Relaxed surfaces of VNiGe (Pnma)

Miller indices refer to the conventional cell with roughly a = 6.1 Å, b = 3.7 Å, c = 7.0 Å. A slab's termination, or an adsorbate's site, needn't be the most stable one. Unless it was free, the lattice is the bulk crystal's, which may come from another functional.

A (210) slab (20 Ge, 20 Ni and 20 V atoms), relaxed in r2SCAN:
60
Lattice="6.994 0 0 0 9.631 0 0 0 25.1951" pbc="T T F"
Ge 2.669 2.074 7.211
Ge 0.828 6.89 7.211
V 1.396 4.361 7.637
V 2.101 9.177 7.638
Ni 0.464 1.626 7.892
Ni 3.033 6.442 7.892
Ni 3.872 3.943 8.085
Ni 6.619 8.759 8.085
Ge 6.119 3.485 8.317
Ge 4.372 8.3 8.316
V 4.807 1.205 8.409
V 5.684 6.02 8.409
Ge 0.84 0.24 9.71
Ge 2.658 5.056 9.71
V 2.178 2.516 9.782
V 1.32 7.332 9.782
Ni 0.389 4.559 10.149
Ni 3.109 9.375 10.15
Ni 6.556 2.098 10.336
Ni 3.935 6.913 10.336
V 4.845 4.131 10.664
V 5.645 8.946 10.663
Ge 4.327 1.615 10.876
Ge 6.164 6.43 10.876
Ge 0.851 3.168 11.994
Ge 2.646 7.983 11.994
V 1.318 0.638 12.158
V 2.18 5.454 12.159
Ni 3.087 2.763 12.502
Ni 0.41 7.578 12.502
Ni 3.907 0.189 12.693
Ni 6.584 5.005 12.693
V 5.677 2.314 13.037
V 4.815 7.13 13.037
Ge 4.348 4.6 13.201
Ge 6.143 9.415 13.201
Ge 2.667 1.337 14.319
Ge 0.83 6.153 14.319
V 1.348 3.637 14.532
V 2.148 8.453 14.532
Ni 0.438 0.854 14.859
Ni 3.059 5.67 14.859
Ni 3.886 3.208 15.046
Ni 6.606 8.024 15.046
V 4.817 0.436 15.413
V 5.675 5.252 15.413
Ge 6.155 2.712 15.485
Ge 4.337 7.527 15.485
V 2.187 1.747 16.786
V 1.31 6.563 16.786
Ge 2.622 4.283 16.878
Ge 0.875 9.098 16.879
Ni 0.375 3.825 17.11
Ni 3.122 8.64 17.11
Ni 6.53 1.326 17.303
Ni 3.961 6.141 17.303
V 4.893 3.406 17.558
V 5.598 8.222 17.557
Ge 4.325 0.877 17.984
Ge 6.166 5.693 17.984

A (112) slab (20 Ge, 20 Ni and 20 V atoms), relaxed in r2SCAN:
60
Lattice="7.0786 0 0 -3.0618 9.4682 0 0 0 25.2982" pbc="T T F"
Ge 2.207 2.215 7.303
Ge -0.489 4.509 7.266
Ni 0.935 6.314 7.492
V 4.232 3.812 7.876
Ni 1.507 0.123 7.985
V 2.943 8.586 8.034
Ni 4.184 1.15 8.051
Ge 3.109 6.033 8.233
Ge 0.396 8.416 8.15
V -0.257 2.096 8.26
V -1.529 6.634 8.387
Ni 1.603 4.139 8.499
Ni -0.794 4.336 9.664
Ge 0.248 0.166 9.873
V 2.316 1.824 9.94
Ge 4.825 2.484 9.853
V 1.12 6.506 9.973
Ni 3.712 7.365 10.221
Ni -0.829 8.447 10.26
V 1.727 9.347 10.355
V 3.625 4.675 10.499
Ge 1.174 3.942 10.809
Ge -1.358 6.243 10.898
Ni -0.282 2.095 11.013
Ge 2.815 0.405 12.041
Ni 4.283 2.214 12.047
Ge 2.304 7.48 12.09
V -2.7 9.081 12.366
V -0.901 4.242 12.467
Ni 1.773 5.288 12.598
Ni 4.253 6.331 12.699
V -0.152 7.377 12.83
V 1.647 2.538 12.931
Ge 3.721 4.139 13.207
Ni 1.743 9.404 13.25
Ge 6.273 1.746 13.257
Ni 2.291 0.055 14.284
Ge 0.305 5.376 14.4
Ge -2.227 7.676 14.488
V 2.4 6.944 14.798
V 4.299 2.271 14.942
Ni -0.224 3.171 15.037
Ni 2.314 4.254 15.076
V 4.905 5.113 15.324
V 6.771 0.326 15.357
Ge 1.761 1.985 15.424
Ge 1.2 9.134 15.444
Ni -0.259 7.282 15.634
Ni 4.422 7.479 16.798
V 0.476 4.985 16.911
V 2.266 0.054 17.038
Ge 5.629 3.203 17.147
Ge 2.916 5.585 17.064
Ni 4.903 1 17.246
Ni 0.502 2.027 17.312
V 3.083 3.032 17.263
V 1.793 7.806 17.422
Ni 5.091 5.304 17.805
Ge -0.564 7.109 18.031
Ge 3.818 9.403 17.995

A (111) slab (16 Ge, 16 Ni and 16 V atoms), relaxed in r2SCAN:
48
Lattice="7.0786 0 0 2.0084 7.6876 0 0 0 25.9051" pbc="T T F"
Ge 2.515 3.522 7.361
Ni 7.299 3.337 7.644
Ni 3.637 1.559 8.095
V 4.828 3.953 8.202
Ge 4.599 7.11 8.201
Ge 5.96 1.533 8.533
V 1.375 1.649 8.747
Ge 7.205 5.279 8.808
V 2.128 6.989 9.012
Ni 6.646 7.448 9.528
Ni 2.34 4.334 9.754
V 4.856 5.367 10.037
Ni 6.671 3.293 10.148
V 4.141 2.389 10.344
Ni 2.281 0.23 10.55
V 6.676 0.813 11.141
Ge 1.663 2.505 11.099
Ge 2.804 6.189 11.228
V 7.444 5.512 11.482
Ge 4.276 0.106 11.819
Ge 5.399 3.941 12.022
Ni 4.817 6.14 12.511
V 2.918 4.046 12.686
Ni 7.353 3.058 12.849
Ni 4.792 1.984 13.055
V 2.149 0.997 13.219
Ni 2.258 6.59 13.393
Ge 6.746 1.101 13.882
Ge 7.869 4.937 14.085
V 6.709 7.218 14.422
Ge 4.271 6.541 14.676
Ge 3.404 2.537 14.805
V 5.469 4.229 14.763
Ni 2.786 4.812 15.354
V 0.925 2.654 15.559
Ni 5.474 1.749 15.756
V 2.219 7.363 15.868
Ni 2.726 0.708 16.15
Ni 7.507 5.282 16.376
V 4.947 5.741 16.892
Ge 6.948 7.451 17.096
V 3.691 3.393 17.158
Ge 6.185 3.509 17.371
V 7.317 1.09 17.702
Ge 2.476 5.62 17.703
Ni 1.43 3.483 17.808
Ni 4.846 1.706 18.261
Ge 2.551 1.52 18.543

A (101) slab (12 Ge, 12 Ni and 12 V atoms), relaxed in r2SCAN:
36
Lattice="3.7705 0 0 0 9.209 0 0 0 26.9679" pbc="T T F"
Ge 0.943 6.991 7.246
V 2.828 8.784 7.595
V 0.943 4.439 7.834
Ge 0.943 1.196 8.095
Ni 2.828 2.443 8.182
Ni 2.828 6.405 8.548
Ni 0.943 8.219 9.348
Ge 2.828 4.284 9.541
Ni 0.943 2.899 9.897
V 2.828 0.918 10.198
V 0.943 5.755 10.456
Ge 2.828 7.597 10.592
Ge 0.943 1.637 11.833
V 2.828 3.495 11.976
V 0.943 8.32 12.201
Ni 2.828 6.312 12.547
Ge 0.943 4.975 12.92
Ni 2.828 1.057 13.089
Ni 0.943 2.839 13.877
Ge 2.828 8.131 14.048
Ni 0.943 6.794 14.421
V 2.828 4.786 14.767
V 0.943 0.401 14.991
Ge 2.828 2.26 15.133
Ge 0.943 5.51 16.376
V 2.828 7.352 16.512
V 0.943 2.98 16.768
Ni 2.828 0.999 17.07
Ge 0.943 8.823 17.427
Ni 2.828 4.888 17.62
Ni 0.943 6.703 18.419
Ni 0.943 1.455 18.785
Ge 2.828 2.703 18.872
V 2.828 8.668 19.134
V 0.943 4.323 19.373
Ge 2.828 6.117 19.721

A (210) slab with C added as an adsorbate (1 C, 16 Ge, 16 Ni and 16 V atoms, net moment 0.3 μB), relaxed in r2SCAN with the first 24 atoms held:
49
Lattice="6.994 0 0 0 9.631 0 0 0 22.8497" pbc="T T F"
Ge 2.665 2.108 5.953
Ge 0.832 6.923 5.952
V 1.394 4.398 6.396
V 2.103 9.213 6.396
Ni 0.464 1.64 6.65
Ni 3.033 6.455 6.651
Ni 3.868 3.972 6.836
Ni 6.623 8.788 6.836
Ge 6.119 3.509 7.044
Ge 4.371 8.324 7.043
V 4.799 1.235 7.166
V 5.692 6.051 7.166
Ge 0.845 0.242 8.486
V 2.182 2.509 8.518
Ge 2.652 5.058 8.487
V 1.315 7.325 8.518
Ni 0.385 4.576 8.889
Ni 3.112 9.392 8.889
Ni 6.557 2.106 9.069
Ni 3.934 6.921 9.069
V 4.85 4.131 9.382
V 5.64 8.946 9.381
Ge 4.332 1.623 9.638
Ge 6.16 6.439 9.638
Ge 2.671 8.015 10.721
Ge 0.855 3.206 10.76
V 1.372 0.7 10.922
V 2.101 5.534 10.961
Ni 0.415 7.57 11.227
Ni 3.09 2.747 11.266
Ni 3.898 0.238 11.458
Ni 6.566 5.035 11.491
V 5.706 2.306 11.812
V 4.828 7.139 11.835
Ge 6.17 9.428 11.847
Ge 4.296 4.605 11.888
Ge 2.651 1.347 13.242
V 2.053 8.547 13.154
V 1.552 3.789 13.279
Ge 0.643 6.234 13.264
Ni 0.409 0.921 13.512
Ni 2.915 6.149 13.484
Ni 6.493 8.152 13.737
Ni 4.133 2.972 13.791
V 4.98 0.564 13.972
C 3.4 4.552 14.068
V 5.334 5.359 14.063
Ge 6.353 2.846 14.357
Ge 4.276 7.794 14.388

A (210) slab with C added as an adsorbate (1 C, 16 Ge, 16 Ni and 16 V atoms, net moment 0.8 μB), relaxed in r2SCAN with the first 24 atoms held:
49
Lattice="6.994 0 0 0 9.631 0 0 0 22.8497" pbc="T T F"
Ge 2.665 2.108 5.953
Ge 0.832 6.923 5.952
V 1.394 4.398 6.396
V 2.103 9.213 6.396
Ni 0.464 1.64 6.65
Ni 3.033 6.455 6.651
Ni 3.868 3.972 6.836
Ni 6.623 8.788 6.836
Ge 6.119 3.509 7.044
Ge 4.371 8.324 7.043
V 4.799 1.235 7.166
V 5.692 6.051 7.166
Ge 0.845 0.242 8.486
V 2.182 2.509 8.518
Ge 2.652 5.058 8.487
V 1.315 7.325 8.518
Ni 0.385 4.576 8.889
Ni 3.112 9.392 8.889
Ni 6.557 2.106 9.069
Ni 3.934 6.921 9.069
V 4.85 4.131 9.382
V 5.64 8.946 9.381
Ge 4.332 1.623 9.638
Ge 6.16 6.439 9.638
Ge 0.847 3.187 10.707
Ge 2.672 8.009 10.72
V 1.34 0.679 10.966
V 2.148 5.505 10.961
Ni 3.064 2.708 11.261
Ni 0.428 7.51 11.278
Ni 6.618 5.046 11.437
Ni 3.89 0.239 11.475
V 5.706 2.318 11.849
Ge 4.314 4.566 11.839
V 4.778 7.117 11.91
Ge 6.151 9.359 11.91
V 1.965 8.565 13.11
V 1.354 3.633 13.168
Ge 2.611 1.386 13.281
Ge 0.96 6.171 13.31
Ni 0.37 0.838 13.54
Ni 3.229 5.796 13.544
Ni 4.05 3.181 13.706
V 5.819 5.018 13.782
Ni 6.343 7.927 13.797
V 4.911 0.66 13.921
C 4.918 6.593 14.092
Ge 6.271 2.684 14.508
Ge 3.908 8.072 14.675

A (210) slab (16 Ge, 16 Ni and 16 V atoms), relaxed in r2SCAN with the first 24 atoms held:
48
Lattice="6.994 0 0 0 9.631 0 0 0 22.8497" pbc="T T F"
Ge 2.665 2.108 5.953
Ge 0.832 6.923 5.952
V 1.394 4.398 6.396
V 2.103 9.213 6.396
Ni 0.464 1.64 6.65
Ni 3.033 6.455 6.651
Ni 3.868 3.972 6.836
Ni 6.623 8.788 6.836
Ge 6.119 3.509 7.044
Ge 4.371 8.324 7.043
V 4.799 1.235 7.166
V 5.692 6.051 7.166
Ge 0.845 0.242 8.486
V 2.182 2.509 8.518
Ge 2.652 5.058 8.487
V 1.315 7.325 8.518
Ni 0.385 4.576 8.889
Ni 3.112 9.392 8.889
Ni 6.557 2.106 9.069
Ni 3.934 6.921 9.069
V 4.85 4.131 9.382
V 5.64 8.946 9.381
Ge 4.332 1.623 9.638
Ge 6.16 6.439 9.638
Ge 0.835 3.195 10.712
Ge 2.66 8.011 10.711
V 1.353 0.688 10.968
V 2.143 5.503 10.968
Ni 3.06 2.712 11.281
Ni 0.437 7.528 11.281
Ni 3.881 0.241 11.461
Ni 6.609 5.057 11.461
V 5.681 2.31 11.831
V 4.808 7.126 11.83
Ge 4.343 4.575 11.861
Ge 6.147 9.39 11.861
V 1.299 3.581 13.184
V 2.198 8.396 13.184
Ge 2.624 1.309 13.306
Ge 0.873 6.125 13.307
Ni 0.373 0.846 13.509
Ni 3.125 5.66 13.51
Ni 3.962 3.179 13.701
Ni 6.528 7.994 13.7
V 4.892 0.417 13.953
V 5.599 5.231 13.953
Ge 6.163 2.706 14.399
Ge 4.328 7.522 14.398

A (210) slab with O added as an adsorbate (16 Ge, 16 Ni, 1 O and 16 V atoms, net moment 1.2 μB), relaxed in r2SCAN with the first 24 atoms held:
49
Lattice="6.994 0 0 0 9.631 0 0 0 22.8497" pbc="T T F"
Ge 2.665 2.108 5.953
Ge 0.832 6.923 5.952
V 1.394 4.398 6.396
V 2.103 9.213 6.396
Ni 0.464 1.64 6.65
Ni 3.033 6.455 6.651
Ni 3.868 3.972 6.836
Ni 6.623 8.788 6.836
Ge 6.119 3.509 7.044
Ge 4.371 8.324 7.043
V 4.799 1.235 7.166
V 5.692 6.051 7.166
Ge 0.845 0.242 8.486
V 2.182 2.509 8.518
Ge 2.652 5.058 8.487
V 1.315 7.325 8.518
Ni 0.385 4.576 8.889
Ni 3.112 9.392 8.889
Ni 6.557 2.106 9.069
Ni 3.934 6.921 9.069
V 4.85 4.131 9.382
V 5.64 8.946 9.381
Ge 4.332 1.623 9.638
Ge 6.16 6.439 9.638
Ge 0.832 3.191 10.735
Ge 2.665 8.004 10.704
V 1.355 0.693 10.941
V 2.17 5.491 10.975
Ni 0.436 7.553 11.237
Ni 3.062 2.742 11.284
Ni 3.898 0.224 11.44
Ni 6.62 5.04 11.468
V 5.652 2.307 11.829
V 4.804 7.111 11.845
Ge 4.365 4.578 11.905
Ge 6.163 9.402 11.859
Ge 2.653 1.292 13.228
Ge 0.86 6.219 13.21
V 2.216 8.414 13.168
V 1.401 3.646 13.348
Ni 0.401 0.897 13.493
Ni 3.123 5.702 13.614
Ni 6.53 8.054 13.712
Ni 3.979 3.166 13.804
V 4.918 0.467 13.944
V 5.671 5.317 13.98
Ge 6.205 2.743 14.381
Ge 4.337 7.596 14.412
O 2.521 4.155 14.603
